Relaxed structures from a DFT study of Se on P's site at the antiphase boundary on (110) in GaP (F-43m); after sliding sideways from the ideal structure

They can include metastable forms, forms that only their symmetry keeps from distorting, and reference structures, such as a clean host or a free molecule. Many lattices were held, and may come from another functional. Learned potentials proposed many of the starting structures, and made any amorphous part.

A periodic cell with the fault and a point defect at one site (108 Ga, 107 P and 1 Se atoms, charge +1), relaxed in r2SCAN:
216
Lattice="0 10.9329 0 -11.5961 0 0 0 0 34.8195" pbc="T T T"
P -7.732 4.303 0.94
P -3.866 4.302 0.94
P -0.001 4.303 0.94
P -7.732 9.769 0.939
P -3.867 9.769 0.939
P -0.001 9.769 0.939
Ga -9.665 2.939 0.955
Ga -5.799 2.939 0.955
Ga -1.934 2.939 0.955
Ga -9.665 8.405 0.955
Ga -5.799 8.405 0.955
Ga -1.934 8.405 0.955
Ga -7.732 0.206 2.857
Ga -3.866 0.206 2.857
Ga -0.001 0.206 2.857
P -9.664 1.57 2.899
P -5.799 1.571 2.9
P -1.933 1.571 2.9
Ga -7.732 5.673 2.857
Ga -3.866 5.672 2.857
Ga -0.001 5.673 2.857
P -9.664 7.037 2.9
P -5.799 7.037 2.9
P -1.934 7.037 2.9
Ga -9.664 2.957 4.827
Ga -5.798 2.956 4.829
Ga -1.933 2.956 4.829
P -7.731 4.314 4.781
P -3.866 4.314 4.78
P -0.001 4.314 4.781
Ga -9.664 8.423 4.829
Ga -5.798 8.423 4.829
Ga -1.933 8.423 4.829
P -7.731 9.78 4.78
P -3.866 9.781 4.78
P -0.001 9.78 4.78
P -9.663 1.504 6.749
Ga -7.731 0.088 6.784
Ga -3.865 0.087 6.785
Ga 0 0.088 6.784
P -5.798 1.503 6.751
P -1.933 1.503 6.751
Ga -7.731 5.556 6.785
Ga -3.865 5.554 6.785
Ga 0 5.555 6.785
P -9.664 6.971 6.752
P -5.798 6.97 6.751
P -1.933 6.97 6.752
Ga -7.729 4.01 8.628
Ga -3.865 4.009 8.628
Ga -0.001 4.01 8.628
Ga -7.73 9.475 8.627
Ga -3.865 9.475 8.629
Ga 0 9.475 8.628
P -9.663 2.595 8.669
P -5.798 2.592 8.673
P -1.932 2.592 8.674
P -9.663 8.059 8.675
P -5.798 8.058 8.675
P -1.932 8.058 8.675
Ga -9.663 1.136 10.569
Ga -5.796 1.14 10.581
Ga -1.934 1.14 10.581
P -7.73 5.25 10.646
P -3.865 5.248 10.645
P 0 5.25 10.645
Ga -9.663 6.607 10.585
Ga -5.795 6.607 10.584
Ga -1.934 6.607 10.584
P -7.729 10.715 10.645
P -3.865 10.715 10.645
P 0 10.715 10.645
P -9.663 2.539 12.51
P -5.792 2.526 12.525
P -1.937 2.526 12.525
P -9.663 7.992 12.53
P -5.792 7.993 12.527
P -1.937 7.993 12.527
Ga -7.717 3.892 12.557
Ga -3.865 3.901 12.564
Ga -0.013 3.892 12.557
Ga -7.725 9.352 12.555
Ga -3.865 9.366 12.564
Ga -0.004 9.352 12.555
Ga -9.663 1.07 14.341
Ga -5.788 1.17 14.462
Ga -1.941 1.169 14.462
P -7.729 5.275 14.478
P -3.864 5.263 14.496
P 0 5.275 14.478
Ga -9.662 6.643 14.478
Ga -5.787 6.643 14.473
Ga -1.942 6.643 14.473
P -7.711 10.716 14.496
P -3.865 10.728 14.498
P -0.018 10.717 14.496
Se -9.662 2.527 16.425
P -5.783 2.514 16.427
P -1.946 2.514 16.427
Ga -3.864 3.91 16.426
Ga -7.602 3.991 16.426
Ga -0.127 3.991 16.426
P -9.662 7.994 16.426
P -5.795 7.995 16.427
P -1.934 7.995 16.427
Ga -11.594 9.355 16.426
Ga -7.731 9.355 16.426
Ga -3.865 9.369 16.426
Ga -5.789 1.169 18.391
Ga -1.941 1.169 18.391
P -7.729 5.274 18.374
P -3.865 5.263 18.357
P -0.001 5.274 18.374
Ga -9.663 6.642 18.374
Ga -5.787 6.643 18.38
Ga -1.943 6.643 18.38
P -7.711 10.716 18.357
P -3.865 10.727 18.355
P -0.018 10.716 18.356
Ga -9.663 1.071 18.511
P -9.663 2.538 20.343
P -5.792 2.526 20.328
P -1.938 2.526 20.328
Ga -7.717 3.891 20.295
Ga -3.865 3.9 20.289
Ga -0.013 3.891 20.295
P -9.663 7.991 20.322
P -5.792 7.992 20.326
P -1.937 7.993 20.326
Ga -7.725 9.351 20.297
Ga -3.865 9.366 20.289
Ga -0.004 9.351 20.297
P -7.731 5.249 22.207
P -3.865 5.248 22.208
P 0 5.249 22.207
P -7.73 10.714 22.207
P -3.865 10.715 22.208
P -0.001 10.714 22.207
Ga -9.663 1.135 22.284
Ga -5.796 1.14 22.272
Ga -1.934 1.14 22.272
Ga -9.663 6.607 22.267
Ga -5.796 6.607 22.269
Ga -1.935 6.607 22.269
P -9.664 2.594 24.183
P -5.798 2.592 24.179
P -1.933 2.592 24.179
Ga -7.729 4.009 24.225
Ga -3.866 4.008 24.225
Ga -0.002 4.009 24.225
P -9.664 8.058 24.177
P -5.799 8.058 24.179
P -1.933 8.058 24.179
Ga -7.731 9.475 24.225
Ga -3.866 9.474 24.224
Ga -0.001 9.475 24.225
Ga -7.731 0.087 26.068
Ga -3.866 0.087 26.068
Ga -0.001 0.087 26.068
P -9.664 1.502 26.104
P -5.799 1.503 26.102
P -1.933 1.503 26.102
Ga -7.731 5.555 26.068
Ga -3.866 5.554 26.068
Ga -0.001 5.555 26.068
P -9.664 6.97 26.1
P -5.798 6.97 26.101
P -1.934 6.97 26.101
Ga -9.664 2.956 28.025
Ga -5.799 2.955 28.024
Ga -1.934 2.955 28.024
Ga -9.664 8.422 28.023
Ga -5.799 8.422 28.024
Ga -1.934 8.422 28.024
P -7.732 4.313 28.072
P -3.866 4.313 28.073
P -0.001 4.313 28.072
P -7.732 9.779 28.073
P -3.866 9.78 28.073
P -0.001 9.779 28.073
Ga -7.732 0.206 29.996
Ga -3.867 0.206 29.996
Ga -0.001 0.206 29.996
P -9.665 1.57 29.954
P -5.799 1.57 29.953
P -1.934 1.57 29.953
Ga -7.732 5.672 29.995
Ga -3.867 5.672 29.995
Ga -0.001 5.672 29.995
P -9.665 7.036 29.953
P -5.799 7.036 29.953
P -1.934 7.036 29.953
Ga -9.665 2.939 31.898
Ga -5.799 2.939 31.898
Ga -1.934 2.938 31.898
P -7.732 4.302 31.913
P -3.867 4.302 31.914
P -0.001 4.302 31.913
Ga -9.665 8.405 31.897
Ga -5.799 8.405 31.898
Ga -1.934 8.405 31.898
P -7.732 9.769 31.914
P -3.867 9.769 31.914
P -0.001 9.769 31.913
Ga -7.732 0.205 33.836
Ga -3.867 0.205 33.836
Ga -0.001 0.205 33.836
P -9.665 1.571 33.836
P -5.799 1.571 33.836
P -1.934 1.571 33.836
Ga -7.732 5.672 33.836
Ga -3.866 5.672 33.836
Ga -0.001 5.672 33.836
P -9.665 7.037 33.836
P -5.799 7.037 33.836
P -1.934 7.037 33.836
